Relaxed structures from a DFT study of Mn substituting for Al at the Σ5 (310)[001] symmetric tilt grain boundary in CsCl-type NiAl

They can include metastable forms and reference structures, such as a clean host or a free molecule. Learned potentials proposed many of the starting structures, and made any amorphous part.

A periodic cell (Al83MnNi84, net moment 4.7 μB), relaxed in r2SCAN with the first 24 atoms held:
168
Lattice="8.5913 0 0 0 9.056 0 0 0 26.1439" pbc="T T T"
Ni 0 1.01 0
Ni 2.864 1.01 0
Ni 5.728 1.01 0
Al 1.432 5.395 0
Al 4.296 5.395 0
Al 7.159 5.395 0
Ni 0 7.196 1.179
Ni 2.864 7.196 1.179
Ni 5.728 7.196 1.179
Al 1.432 2.71 1.275
Al 4.296 2.71 1.275
Al 7.159 2.71 1.275
Al 1.432 0.002 1.853
Al 4.296 0.002 1.853
Al 7.159 0.002 1.853
Al 1.432 0.002 24.291
Al 4.296 0.002 24.291
Al 7.159 0.002 24.291
Al 1.432 2.71 24.869
Al 4.296 2.71 24.869
Al 7.159 2.71 24.869
Ni 0 7.196 24.965
Ni 2.864 7.196 24.965
Ni 5.728 7.196 24.965
Ni 0 4.572 2.008
Ni 2.864 4.572 2.008
Ni 5.728 4.572 2.008
Al 1.432 6.344 2.914
Al 4.296 6.344 2.914
Al 7.16 6.344 2.914
Ni 0 1.77 2.968
Ni 2.864 1.77 2.968
Ni 5.727 1.77 2.97
Ni 0.002 8.178 3.737
Ni 2.864 8.178 3.737
Ni 5.729 8.178 3.736
Al 1.433 3.625 3.851
Al 4.296 3.625 3.851
Al 7.161 3.624 3.851
Al 1.433 0.895 4.74
Al 4.294 0.895 4.74
Al 7.162 0.896 4.74
Ni 0.002 5.448 4.726
Ni 2.865 5.448 4.726
Ni 5.729 5.445 4.724
Al 1.433 7.274 5.593
Al 4.296 7.273 5.588
Al 7.162 7.274 5.589
Ni 0.003 2.703 5.678
Ni 2.864 2.703 5.678
Ni 5.729 2.702 5.679
Ni 0.004 0.006 6.543
Ni 2.863 0.006 6.543
Ni 5.729 0.005 6.531
Al 1.433 4.536 6.534
Al 4.295 4.535 6.532
Al 7.163 4.535 6.532
Ni 0.001 6.368 7.394
Ni 2.866 6.368 7.395
Ni 5.729 6.363 7.388
Al 1.434 1.794 7.486
Al 4.3 1.794 7.483
Al 7.159 1.794 7.483
Ni 0.005 3.623 8.341
Ni 2.863 3.623 8.341
Ni 5.729 3.631 8.337
Al 4.305 8.172 8.332
Al 7.156 8.172 8.331
Al 1.435 8.176 8.356
Al 1.434 5.441 9.218
Al 4.302 5.444 9.219
Al 7.159 5.444 9.219
Ni 2.88 0.89 9.33
Ni 5.729 0.885 9.345
Ni 8.579 0.889 9.33
Al 4.304 2.734 10.144
Al 7.156 2.734 10.144
Ni 2.89 7.276 10.09
Ni 5.731 7.303 10.115
Ni 8.571 7.275 10.09
Al 1.435 2.712 10.163
Ni 0.006 4.509 11.059
Ni 2.864 4.51 11.06
Ni 5.731 4.499 11.068
Al 4.278 0.006 11.241
Al 7.182 0.006 11.241
Mn 1.435 0.021 11.274
Al 1.435 6.387 11.791
Al 4.301 6.356 11.807
Al 7.161 6.356 11.807
Ni 2.905 1.922 11.892
Ni 5.73 1.876 11.886
Ni 8.556 1.923 11.892
Al 1.436 3.661 13.069
Al 4.306 3.666 13.081
Al 7.158 3.667 13.081
Ni 2.903 8.01 13.138
Ni 5.731 8.048 13.083
Ni 8.56 8.009 13.138
Ni 0.006 1.831 14.244
Ni 2.866 1.831 14.244
Ni 5.731 1.835 14.246
Al 1.436 6.322 14.352
Al 4.307 6.324 14.359
Al 7.156 6.324 14.359
Al 1.436 9.036 14.934
Al 4.306 9.036 14.952
Al 7.156 9.036 14.952
Ni 0.006 4.461 15.084
Ni 2.865 4.461 15.084
Ni 5.731 4.466 15.09
Al 1.435 2.692 15.984
Al 4.298 2.693 15.984
Al 7.164 2.693 15.984
Ni 0.003 7.271 16.044
Ni 2.869 7.271 16.044
Ni 5.731 7.262 16.063
Ni 0.005 0.869 16.819
Ni 2.866 0.869 16.819
Ni 5.731 0.868 16.822
Al 1.435 5.418 16.928
Al 4.296 5.416 16.931
Al 7.165 5.416 16.931
Ni 0.004 3.597 17.799
Ni 2.865 3.597 17.799
Ni 5.73 3.597 17.799
Al 1.435 8.15 17.814
Al 4.297 8.15 17.819
Al 7.164 8.15 17.819
Al 1.434 1.777 18.668
Al 4.298 1.777 18.668
Al 7.163 1.777 18.668
Ni 0.004 6.346 18.753
Ni 2.865 6.346 18.753
Ni 5.73 6.345 18.758
Al 1.434 4.517 19.609
Al 4.297 4.516 19.609
Al 7.162 4.516 19.609
Ni 0.003 9.046 19.613
Ni 2.864 9.046 19.613
Ni 5.73 9.045 19.614
Ni 0.002 2.689 20.469
Ni 2.865 2.689 20.469
Ni 5.729 2.69 20.467
Al 1.433 7.258 20.557
Al 4.296 7.258 20.557
Al 7.162 7.258 20.557
Al 1.433 0.885 21.409
Al 4.296 0.886 21.408
Al 7.161 0.886 21.408
Ni 0.002 5.434 21.42
Ni 2.864 5.434 21.42
Ni 5.729 5.434 21.417
Al 1.433 3.617 22.294
Al 4.297 3.617 22.293
Al 7.16 3.617 22.293
Ni 0.001 8.17 22.408
Ni 2.864 8.17 22.409
Ni 5.728 8.171 22.407
Ni 0 1.766 23.176
Ni 2.864 1.766 23.176
Ni 5.728 1.767 23.175
Al 1.432 6.338 23.231
Al 4.296 6.338 23.23
Al 7.16 6.338 23.23
Ni 0 4.57 24.137
Ni 2.865 4.57 24.136
Ni 5.727 4.57 24.135

A periodic cell (Al83MnNi84, net moment 4.9 μB), relaxed in r2SCAN with the first 24 atoms held:
168
Lattice="8.5913 0 0 0 9.056 0 0 0 26.1439" pbc="T T T"
Ni 0 1.01 0
Ni 2.864 1.01 0
Ni 5.728 1.01 0
Al 1.432 5.395 0
Al 4.296 5.395 0
Al 7.159 5.395 0
Ni 0 7.196 1.179
Ni 2.864 7.196 1.179
Ni 5.728 7.196 1.179
Al 1.432 2.71 1.275
Al 4.296 2.71 1.275
Al 7.159 2.71 1.275
Al 1.432 0.002 1.853
Al 4.296 0.002 1.853
Al 7.159 0.002 1.853
Al 1.432 0.002 24.291
Al 4.296 0.002 24.291
Al 7.159 0.002 24.291
Al 1.432 2.71 24.869
Al 4.296 2.71 24.869
Al 7.159 2.71 24.869
Ni 0 7.196 24.965
Ni 2.864 7.196 24.965
Ni 5.728 7.196 24.965
Ni 0 4.57 2.008
Ni 2.864 4.57 2.008
Ni 5.727 4.57 2.01
Al 1.432 6.341 2.913
Al 4.296 6.341 2.913
Al 7.16 6.34 2.914
Ni 0 1.767 2.968
Ni 2.864 1.767 2.968
Ni 5.727 1.767 2.968
Ni 0.001 8.174 3.735
Ni 2.865 8.174 3.735
Ni 5.729 8.174 3.735
Al 1.433 3.62 3.852
Al 4.296 3.62 3.852
Al 7.16 3.62 3.852
Al 1.432 0.891 4.739
Al 4.296 0.89 4.738
Al 7.16 0.89 4.738
Ni 0.002 5.44 4.724
Ni 2.864 5.44 4.724
Ni 5.729 5.44 4.725
Al 1.433 7.267 5.586
Al 4.296 7.267 5.587
Al 7.161 7.267 5.587
Ni 0.002 2.696 5.681
Ni 2.865 2.696 5.681
Ni 5.729 2.694 5.678
Al 1.433 4.524 6.535
Al 4.296 4.526 6.533
Al 7.162 4.526 6.533
Ni 0.004 9.054 6.537
Ni 2.864 9.054 6.537
Ni 5.729 9.052 6.536
Ni 0.004 6.356 7.388
Ni 2.863 6.356 7.388
Ni 5.729 6.357 7.388
Al 1.434 1.787 7.487
Al 4.296 1.783 7.48
Al 7.162 1.783 7.48
Ni 0.001 3.608 8.345
Ni 2.867 3.608 8.345
Ni 5.729 3.608 8.337
Al 1.435 8.159 8.334
Al 4.295 8.16 8.332
Al 7.165 8.16 8.332
Al 1.435 5.428 9.218
Al 4.303 5.436 9.209
Al 7.157 5.436 9.209
Ni 0.007 0.876 9.333
Ni 2.861 0.876 9.333
Ni 5.73 0.874 9.33
Ni 0.007 7.281 10.107
Ni 2.863 7.281 10.107
Ni 5.731 7.287 10.099
Al 1.435 2.721 10.187
Al 4.303 2.704 10.152
Al 7.158 2.704 10.152
Ni 2.908 4.493 11.023
Ni 8.553 4.493 11.024
Ni 5.731 4.483 11.058
Al 1.435 9.048 11.227
Al 4.3 9.045 11.211
Al 7.16 9.046 11.211
Al 1.435 6.317 11.804
Al 4.3 6.344 11.797
Al 7.161 6.344 11.797
Ni 2.886 1.843 11.894
Ni 8.574 1.843 11.895
Ni 5.73 1.853 11.895
Mn 1.436 3.711 13.073
Al 4.284 3.658 13.073
Al 7.18 3.659 13.073
Ni 2.876 8.048 13.073
Ni 5.731 8.043 13.073
Ni 8.585 8.048 13.072
Ni 2.888 1.842 14.252
Ni 8.575 1.842 14.253
Ni 5.732 1.852 14.253
Al 1.436 6.316 14.343
Al 4.302 6.343 14.349
Al 7.162 6.343 14.349
Al 1.436 9.047 14.92
Al 4.301 9.045 14.935
Al 7.162 9.044 14.935
Ni 2.909 4.492 15.123
Ni 5.732 4.482 15.088
Ni 8.554 4.492 15.124
Al 1.436 2.72 15.96
Al 4.304 2.703 15.994
Al 7.159 2.703 15.995
Ni 0.008 7.279 16.041
Ni 2.864 7.278 16.041
Ni 5.731 7.285 16.048
Ni 0.009 0.874 16.813
Ni 2.862 0.874 16.813
Ni 5.731 0.873 16.817
Al 1.435 5.427 16.928
Al 4.304 5.435 16.937
Al 7.157 5.435 16.938
Ni 0.002 3.607 17.802
Ni 2.868 3.607 17.802
Ni 5.73 3.607 17.809
Al 1.435 8.158 17.812
Al 4.296 8.159 17.814
Al 7.166 8.159 17.814
Al 1.435 1.786 18.659
Al 4.297 1.782 18.666
Al 7.163 1.782 18.666
Ni 0.005 6.355 18.758
Ni 2.864 6.355 18.758
Ni 5.73 6.356 18.758
Al 1.434 4.524 19.61
Al 4.297 4.525 19.613
Al 7.162 4.525 19.612
Ni 0.004 9.053 19.609
Ni 2.864 9.053 19.609
Ni 5.73 9.051 19.61
Ni 0.002 2.696 20.464
Ni 2.865 2.696 20.464
Ni 5.729 2.695 20.467
Al 1.433 7.266 20.559
Al 4.297 7.266 20.558
Al 7.162 7.266 20.558
Al 1.433 0.891 21.406
Al 4.297 0.89 21.406
Al 7.16 0.89 21.406
Ni 0.002 5.44 21.421
Ni 2.864 5.44 21.421
Ni 5.729 5.44 21.419
Al 1.433 3.62 22.293
Al 4.296 3.62 22.293
Al 7.161 3.62 22.293
Ni 0.001 8.175 22.409
Ni 2.864 8.174 22.409
Ni 5.728 8.175 22.409
Ni 0 1.769 23.175
Ni 2.864 1.769 23.174
Ni 5.728 1.768 23.176
Al 1.432 6.341 23.231
Al 4.296 6.341 23.231
Al 7.16 6.341 23.231
Ni 0 4.571 24.136
Ni 2.864 4.571 24.136
Ni 5.728 4.571 24.135

A periodic cell (Al83MnNi84, net moment 4.7 μB), relaxed in r2SCAN with the first 24 atoms held:
168
Lattice="8.5913 0 0 0 9.056 0 0 0 26.1439" pbc="T T T"
Ni 0 1.01 0
Ni 2.864 1.01 0
Ni 5.728 1.01 0
Al 1.432 5.395 0
Al 4.296 5.395 0
Al 7.159 5.395 0
Ni 0 7.196 1.179
Ni 2.864 7.196 1.179
Ni 5.728 7.196 1.179
Al 1.432 2.71 1.275
Al 4.296 2.71 1.275
Al 7.159 2.71 1.275
Al 1.432 0.002 1.853
Al 4.296 0.002 1.853
Al 7.159 0.002 1.853
Al 1.432 0.002 24.291
Al 4.296 0.002 24.291
Al 7.159 0.002 24.291
Al 1.432 2.71 24.869
Al 4.296 2.71 24.869
Al 7.159 2.71 24.869
Ni 0 7.196 24.965
Ni 2.864 7.196 24.965
Ni 5.728 7.196 24.965
Ni 0 4.568 2.009
Ni 2.864 4.568 2.009
Ni 5.728 4.568 2.009
Al 1.432 6.336 2.913
Al 4.296 6.336 2.914
Al 7.16 6.336 2.914
Ni 0 1.764 2.968
Ni 2.864 1.764 2.967
Ni 5.728 1.763 2.966
Ni 0.001 8.167 3.735
Ni 2.865 8.167 3.735
Ni 5.729 8.167 3.736
Al 1.433 3.614 3.852
Al 4.296 3.614 3.851
Al 7.16 3.614 3.851
Al 1.433 0.881 4.735
Al 4.296 0.881 4.735
Al 7.16 0.881 4.735
Ni 0.003 5.43 4.726
Ni 2.864 5.43 4.726
Ni 5.729 5.43 4.726
Al 1.433 7.253 5.586
Al 4.296 7.253 5.587
Al 7.161 7.253 5.587
Ni 0.003 2.684 5.678
Ni 2.865 2.684 5.677
Ni 5.729 2.684 5.675
Al 1.434 4.51 6.541
Al 4.295 4.51 6.534
Al 7.163 4.51 6.534
Ni 0.002 9.04 6.528
Ni 2.866 9.04 6.528
Ni 5.729 9.04 6.53
Ni 0.005 6.337 7.391
Ni 2.862 6.337 7.392
Ni 5.729 6.336 7.389
Al 1.434 1.77 7.479
Al 4.296 1.768 7.477
Al 7.163 1.768 7.477
Ni 0.001 3.589 8.347
Ni 2.866 3.589 8.346
Ni 5.729 3.591 8.338
Al 1.435 8.144 8.319
Al 4.3 8.143 8.325
Al 7.16 8.143 8.325
Al 1.435 5.407 9.248
Al 4.298 5.411 9.216
Al 7.162 5.412 9.215
Ni 0.009 0.855 9.331
Ni 2.859 0.855 9.332
Ni 5.73 0.855 9.327
Ni 0.005 7.271 10.075
Ni 2.866 7.271 10.076
Ni 5.731 7.258 10.1
Al 1.435 2.685 10.165
Al 4.306 2.679 10.152
Al 7.155 2.679 10.152
Ni 2.903 4.433 11.054
Ni 8.559 4.433 11.054
Ni 5.731 4.467 11.057
Al 1.435 9.001 11.231
Al 4.3 9.026 11.199
Al 7.161 9.026 11.199
Al 4.277 6.334 11.793
Al 7.185 6.334 11.792
Ni 2.873 1.819 11.896
Ni 5.73 1.829 11.899
Ni 8.587 1.819 11.896
Mn 1.435 6.287 11.863
Al 1.436 3.644 13.047
Al 4.301 3.655 13.064
Al 7.163 3.656 13.064
Ni 5.731 8.049 13.063
Ni 2.901 8.092 13.094
Ni 8.561 8.092 13.095
Ni 0.001 1.876 14.254
Ni 2.872 1.876 14.254
Ni 5.732 1.885 14.26
Al 4.297 6.373 14.341
Al 7.168 6.372 14.341
Al 1.437 6.397 14.351
Al 1.436 0.023 14.929
Al 4.307 0.019 14.934
Al 7.156 0.019 14.934
Ni 0.008 4.506 15.049
Ni 2.865 4.506 15.049
Ni 5.732 4.51 15.068
Al 1.436 2.739 15.982
Al 4.297 2.742 15.986
Al 7.167 2.742 15.986
Ni 2.873 7.311 16.049
Ni 5.732 7.299 16.044
Ni 8.59 7.311 16.048
Ni 0.004 0.904 16.814
Ni 2.868 0.904 16.814
Ni 5.731 0.903 16.81
Al 4.295 5.448 16.916
Al 7.167 5.447 16.916
Al 1.435 5.45 16.914
Ni 0.006 3.631 17.801
Ni 2.864 3.63 17.801
Ni 5.731 3.633 17.797
Al 1.435 8.18 17.812
Al 4.301 8.181 17.813
Al 7.161 8.181 17.813
Al 1.435 1.804 18.664
Al 4.299 1.805 18.664
Al 7.162 1.805 18.664
Ni 0.002 6.369 18.746
Ni 2.867 6.369 18.747
Ni 5.73 6.368 18.746
Ni 0.002 0.013 19.607
Ni 2.866 0.013 19.607
Ni 5.73 0.013 19.608
Al 1.434 4.541 19.608
Al 4.297 4.539 19.607
Al 7.162 4.539 19.607
Ni 0.003 2.708 20.47
Ni 2.865 2.708 20.47
Ni 5.729 2.711 20.467
Al 1.434 7.276 20.552
Al 4.297 7.277 20.552
Al 7.161 7.277 20.552
Al 1.433 0.899 21.406
Al 4.298 0.9 21.405
Al 7.16 0.9 21.406
Ni 0.001 5.449 21.417
Ni 2.865 5.449 21.417
Ni 5.729 5.449 21.417
Al 1.433 3.629 22.293
Al 4.297 3.628 22.293
Al 7.16 3.628 22.293
Ni 0.001 8.18 22.406
Ni 2.865 8.18 22.406
Ni 5.728 8.179 22.406
Ni 0 1.774 23.174
Ni 2.864 1.774 23.174
Ni 5.728 1.773 23.176
Al 1.432 6.346 23.229
Al 4.296 6.346 23.229
Al 7.16 6.346 23.229
Ni 0 4.574 24.135
Ni 2.864 4.574 24.135
Ni 5.728 4.574 24.137

A periodic cell (Al83MnNi84, net moment 4.7 μB), relaxed in r2SCAN with the first 24 atoms held:
168
Lattice="8.5913 0 0 0 9.056 0 0 0 26.1439" pbc="T T T"
Ni 0 1.01 0
Ni 2.864 1.01 0
Ni 5.728 1.01 0
Al 1.432 5.395 0
Al 4.296 5.395 0
Al 7.159 5.395 0
Ni 0 7.196 1.179
Ni 2.864 7.196 1.179
Ni 5.728 7.196 1.179
Al 1.432 2.71 1.275
Al 4.296 2.71 1.275
Al 7.159 2.71 1.275
Al 1.432 0.002 1.853
Al 4.296 0.002 1.853
Al 7.159 0.002 1.853
Al 1.432 0.002 24.291
Al 4.296 0.002 24.291
Al 7.159 0.002 24.291
Al 1.432 2.71 24.869
Al 4.296 2.71 24.869
Al 7.159 2.71 24.869
Ni 0 7.196 24.965
Ni 2.864 7.196 24.965
Ni 5.728 7.196 24.965
Ni 0 4.57 2.008
Ni 2.864 4.57 2.008
Ni 5.728 4.57 2.009
Al 1.432 6.34 2.912
Al 4.296 6.341 2.912
Al 7.16 6.34 2.912
Ni 0.001 1.767 2.97
Ni 2.863 1.767 2.97
Ni 5.727 1.766 2.968
Ni 0.002 8.173 3.736
Ni 2.863 8.173 3.736
Ni 5.729 8.172 3.737
Al 1.433 3.619 3.851
Al 4.295 3.619 3.85
Al 7.161 3.619 3.85
Al 1.433 0.889 4.742
Al 4.294 0.887 4.738
Al 7.162 0.887 4.738
Ni 0.002 5.44 4.721
Ni 2.865 5.44 4.721
Ni 5.729 5.44 4.723
Al 1.433 7.263 5.59
Al 4.293 7.264 5.588
Al 7.164 7.264 5.588
Ni 0.003 2.692 5.679
Ni 2.864 2.692 5.68
Ni 5.729 2.69 5.672
Al 1.434 4.524 6.53
Al 4.301 4.524 6.528
Al 7.157 4.524 6.528
Ni 5.729 9.047 6.528
Ni 0.006 9.052 6.541
Ni 2.861 9.052 6.541
Ni 0.002 6.346 7.394
Ni 2.865 6.346 7.394
Ni 5.729 6.355 7.388
Al 1.434 1.79 7.506
Al 4.3 1.78 7.478
Al 7.158 1.78 7.477
Ni 2.884 3.62 8.319
Ni 5.729 3.606 8.344
Ni 8.574 3.62 8.319
Al 1.435 8.148 8.335
Al 4.301 8.153 8.327
Al 7.16 8.153 8.327
Al 1.435 5.404 9.23
Al 4.301 5.427 9.219
Al 7.159 5.427 9.219
Ni 2.886 0.85 9.325
Ni 5.73 0.877 9.331
Ni 8.573 0.85 9.325
Ni 0.001 7.271 10.101
Ni 2.87 7.272 10.101
Ni 5.731 7.279 10.098
Mn 1.435 2.706 10.177
Al 4.282 2.707 10.153
Al 7.178 2.708 10.153
Ni 2.894 4.5 11.082
Ni 5.731 4.473 11.061
Ni 8.568 4.5 11.082
Al 1.434 0.006 11.203
Al 4.305 9.04 11.212
Al 7.156 9.039 11.212
Al 1.436 6.349 11.798
Al 4.306 6.345 11.801
Al 7.156 6.345 11.801
Ni 2.901 1.832 11.921
Ni 8.56 1.832 11.921
Ni 5.73 1.854 11.889
Al 1.436 3.65 13.059
Al 4.306 3.661 13.08
Al 7.158 3.661 13.08
Ni 0.004 8.048 13.07
Ni 2.867 8.049 13.07
Ni 5.731 8.038 13.076
Ni 0.001 1.865 14.267
Ni 2.871 1.865 14.267
Ni 5.732 1.86 14.252
Al 1.436 6.346 14.347
Al 4.298 6.347 14.351
Al 7.166 6.347 14.351
Al 1.436 0 14.927
Al 4.298 9.054 14.929
Al 7.164 9.054 14.929
Ni 0.005 4.484 15.082
Ni 2.866 4.484 15.082
Ni 5.732 4.49 15.088
Al 1.436 2.717 15.995
Al 4.303 2.717 15.993
Al 7.16 2.717 15.993
Ni 0.006 7.288 16.044
Ni 2.866 7.288 16.044
Ni 5.731 7.287 16.045
Ni 0.003 0.882 16.815
Ni 2.868 0.882 16.815
Ni 5.731 0.88 16.811
Al 1.435 5.435 16.926
Al 4.297 5.436 16.927
Al 7.164 5.436 16.928
Ni 0.003 3.616 17.804
Ni 2.867 3.616 17.804
Ni 5.731 3.618 17.804
Al 1.435 8.165 17.814
Al 4.299 8.164 17.813
Al 7.162 8.164 17.813
Al 1.435 1.789 18.665
Al 4.3 1.789 18.665
Al 7.161 1.789 18.665
Ni 0.003 6.359 18.754
Ni 2.866 6.358 18.754
Ni 5.73 6.359 18.754
Ni 0.002 0.001 19.609
Ni 2.866 0.001 19.609
Ni 5.73 -0.001 19.611
Al 1.434 4.529 19.611
Al 4.298 4.529 19.612
Al 7.162 4.529 19.612
Ni 0.002 2.699 20.466
Ni 2.866 2.699 20.466
Ni 5.729 2.699 20.467
Al 1.433 7.269 20.556
Al 4.297 7.268 20.556
Al 7.161 7.268 20.556
Al 1.433 0.893 21.406
Al 4.297 0.893 21.407
Al 7.16 0.893 21.407
Ni 0.002 5.442 21.419
Ni 2.865 5.442 21.419
Ni 5.729 5.442 21.42
Al 1.433 3.622 22.293
Al 4.296 3.622 22.293
Al 7.161 3.622 22.293
Ni 0.001 8.176 22.408
Ni 2.864 8.176 22.408
Ni 5.728 8.175 22.408
Ni 0 1.769 23.175
Ni 2.864 1.77 23.175
Ni 5.728 1.77 23.175
Al 1.432 6.342 23.231
Al 4.296 6.342 23.231
Al 7.16 6.342 23.23
Ni 0 4.572 24.136
Ni 2.864 4.572 24.136
Ni 5.728 4.572 24.135

A slab (Al83MnNi84, net moment 6.4 μB), relaxed in r2SCAN with the first 24 atoms held:
168
Lattice="8.5913 0 0 0 9.056 0 0 0 38.56" pbc="T T F"
Al 1.433 8.987 15.665
Al 4.297 8.987 15.665
Al 7.16 8.987 15.665
Al 1.433 2.622 16.239
Al 4.297 2.622 16.239
Al 7.16 2.622 16.239
Ni 0.001 7.125 16.329
Ni 2.865 7.125 16.329
Ni 5.728 7.125 16.329
Ni 0.001 0.925 17.533
Ni 2.865 0.925 17.533
Ni 5.728 0.925 17.533
Al 1.433 5.325 17.505
Al 4.297 5.325 17.505
Al 7.16 5.325 17.505
Ni 0.001 7.131 18.692
Ni 2.865 7.131 18.692
Ni 5.728 7.131 18.692
Al 1.433 2.632 18.786
Al 4.297 2.632 18.786
Al 7.16 2.632 18.786
Al 1.433 8.985 19.389
Al 4.297 8.985 19.389
Al 7.16 8.985 19.389
Mn 1.434 8.873 6.354
Al 4.301 8.832 6.505
Al 7.159 8.832 6.505
Ni 2.87 4.575 6.641
Ni 5.729 4.563 6.645
Ni 8.587 4.575 6.641
Al 4.296 2.712 7.244
Al 7.162 2.712 7.244
Al 1.433 2.725 7.255
Ni 2.882 7.136 7.417
Ni 5.73 7.137 7.413
Ni 8.577 7.136 7.417
Ni 2.871 0.876 8.139
Ni 8.588 0.876 8.14
Ni 5.729 0.872 8.15
Al 1.434 5.376 8.328
Al 4.3 5.37 8.338
Al 7.159 5.37 8.339
Al 1.434 8.091 9.133
Ni 2.868 3.505 9.205
Ni 5.729 3.501 9.207
Ni 8.59 3.505 9.205
Al 4.303 8.081 9.175
Al 7.157 8.081 9.175
Al 1.434 1.698 10.018
Al 4.297 1.695 10.025
Al 7.162 1.695 10.025
Ni 0.003 6.288 10.141
Ni 2.864 6.288 10.141
Ni 5.729 6.283 10.153
Al 1.434 4.44 10.98
Al 4.297 4.438 10.985
Al 7.161 4.438 10.985
Ni 0.008 8.962 10.983
Ni 2.86 8.962 10.983
Ni 5.729 8.96 11.004
Ni 0.005 2.603 11.845
Ni 2.863 2.603 11.845
Ni 5.73 2.6 11.848
Al 1.434 7.184 11.932
Al 4.293 7.182 11.935
Al 7.165 7.182 11.935
Al 1.433 0.805 12.775
Al 4.293 0.806 12.777
Al 7.165 0.806 12.777
Ni 0.004 5.356 12.79
Ni 2.863 5.356 12.79
Ni 5.729 5.356 12.794
Al 1.434 3.542 13.664
Al 4.297 3.542 13.664
Al 7.162 3.542 13.664
Ni 0.003 8.097 13.78
Ni 2.864 8.097 13.78
Ni 5.729 8.097 13.773
Ni 0.002 1.694 14.533
Ni 2.864 1.694 14.533
Ni 5.729 1.693 14.532
Al 1.433 6.258 14.603
Al 4.296 6.259 14.603
Al 7.162 6.259 14.603
Ni 0.001 4.486 15.506
Ni 2.865 4.486 15.506
Ni 5.729 4.487 15.504
Ni 0.002 4.506 19.499
Ni 2.865 4.507 19.499
Ni 5.729 4.506 19.499
Al 1.433 6.271 20.427
Al 4.297 6.27 20.427
Al 7.161 6.271 20.427
Ni 0.001 1.699 20.488
Ni 2.865 1.699 20.488
Ni 5.729 1.698 20.487
Al 1.433 3.563 21.345
Al 4.297 3.563 21.346
Al 7.161 3.563 21.346
Ni 0.002 8.091 21.275
Ni 2.865 8.091 21.275
Ni 5.729 8.091 21.275
Ni 0.002 5.371 22.235
Ni 2.866 5.371 22.235
Ni 5.729 5.371 22.235
Al 1.433 0.814 22.254
Al 4.297 0.814 22.254
Al 7.161 0.814 22.254
Ni 0.002 2.644 23.149
Ni 2.866 2.644 23.149
Ni 5.73 2.644 23.149
Al 1.434 7.18 23.131
Al 4.298 7.181 23.131
Al 7.162 7.181 23.131
Al 1.434 4.463 24.048
Al 4.298 4.463 24.048
Al 7.162 4.463 24.048
Ni 0.003 8.975 24.059
Ni 2.866 8.975 24.059
Ni 5.73 8.975 24.06
Al 1.435 1.743 24.945
Al 4.299 1.743 24.945
Al 7.162 1.743 24.945
Ni 0.003 6.265 24.961
Ni 2.866 6.265 24.961
Ni 5.73 6.265 24.961
Ni 0.003 3.556 25.851
Ni 2.867 3.556 25.851
Ni 5.731 3.556 25.851
Al 1.435 8.072 25.861
Al 4.299 8.072 25.861
Al 7.163 8.072 25.861
Ni 0.003 0.859 26.746
Ni 2.867 0.859 26.746
Ni 5.731 0.859 26.746
Al 1.435 5.348 26.796
Al 4.299 5.348 26.796
Al 7.163 5.348 26.796
Al 1.436 2.677 27.666
Al 4.299 2.677 27.666
Al 7.163 2.677 27.666
Ni 0.004 7.143 27.661
Ni 2.867 7.143 27.661
Ni 5.731 7.143 27.661
Al 1.436 8.982 28.52
Al 4.299 8.983 28.52
Al 7.163 8.982 28.52
Ni 0.004 4.467 28.676
Ni 2.868 4.467 28.676
Ni 5.731 4.467 28.676
Ni 0.004 1.724 29.398
Ni 2.867 1.724 29.398
Ni 5.731 1.724 29.398
Al 1.436 6.289 29.569
Al 4.299 6.289 29.569
Al 7.163 6.289 29.569
Ni 0.004 8.129 30.23
Ni 2.867 8.129 30.23
Ni 5.731 8.129 30.23
Al 1.436 3.506 30.442
Al 4.3 3.506 30.442
Al 7.163 3.506 30.442
Al 1.436 0.708 31.291
Al 4.3 0.708 31.291
Al 7.163 0.707 31.291
Ni 0.004 2.458 32.029
Ni 2.868 2.458 32.029
Ni 5.732 2.458 32.029
